Relaxed structures from a DFT study of a (001) superlattice of rutile TiO2 and SiO2; 7 and 1 cation planes in turn, stress-free

They can include metastable forms, forms that only their symmetry keeps from distorting, and reference structures, such as a clean host or a free molecule. Many lattices were held, and may come from another functional. Learned potentials proposed many of the starting structures, and made any amorphous part.

A crystal, started in the rutile structure (Ti7SiO16), relaxed in PBEsol with the lattice free:
{"group": "C2/m", "cell": {"a": 6.446, "b": 6.418, "c": 11.658, "beta": 90.17}, "sites": [["O", "4g", 0, 0.3038, 0], ["O", "4h", 0, 0.293, 0.5], ["O", "4i", 0.1856, 0, 0.6132], ["O", "4i", 0.1871, 0, 0.3876], ["O", "4i", 0.1924, 0, 0.8717], ["O", "4i", 0.1985, 0, 0.1261], ["O", "8j", 0.0021, 0.3047, 0.2532], ["Si", "2c", 0, 0, 0.5], ["Ti", "2a", 0, 0, 0], ["Ti", "4i", 0.0143, 0.5, 0.1267], ["Ti", "4i", 0.0196, 0.5, 0.3792], ["Ti", "4i", 0.0241, 0, 0.2546]]}

A crystal, started in the rutile structure (Ti7SiO16), relaxed in r2SCAN+rVV10 with the lattice free:
{"group": "C2/m", "cell": {"a": 6.423, "b": 6.407, "c": 11.69, "beta": 90.13}, "sites": [["O", "4g", 0, 0.3037, 0], ["O", "4h", 0, 0.2921, 0.5], ["O", "4i", 0.1859, 0, 0.6126], ["O", "4i", 0.1873, 0, 0.3879], ["O", "4i", 0.1934, 0, 0.8718], ["O", "4i", 0.1981, 0, 0.1268], ["O", "8j", 0.0016, 0.3046, 0.2535], ["Si", "2c", 0, 0, 0.5], ["Ti", "2a", 0, 0, 0], ["Ti", "4i", 0.0115, 0.5, 0.1268], ["Ti", "4i", 0.0163, 0.5, 0.3795], ["Ti", "4i", 0.0202, 0, 0.2553]]}

A crystal, started in the rutile structure (Ti7SiO16), relaxed in LDA with the lattice free:
{"group": "C2/m", "cell": {"a": 6.373, "b": 6.368, "c": 11.58, "beta": 90.1}, "sites": [["O", "4g", 0, 0.3035, 0], ["O", "4h", 0, 0.2921, 0.5], ["O", "4i", 0.1865, 0, 0.6135], ["O", "4i", 0.1887, 0, 0.3874], ["O", "4i", 0.1932, 0, 0.8716], ["O", "4i", 0.1985, 0, 0.1263], ["O", "8j", 0.0013, 0.3042, 0.2531], ["Si", "2c", 0, 0, 0.5], ["Ti", "2a", 0, 0, 0], ["Ti", "4i", 0.0104, 0.5, 0.1267], ["Ti", "4i", 0.0138, 0.5, 0.3791], ["Ti", "4i", 0.0187, 0, 0.2547]]}
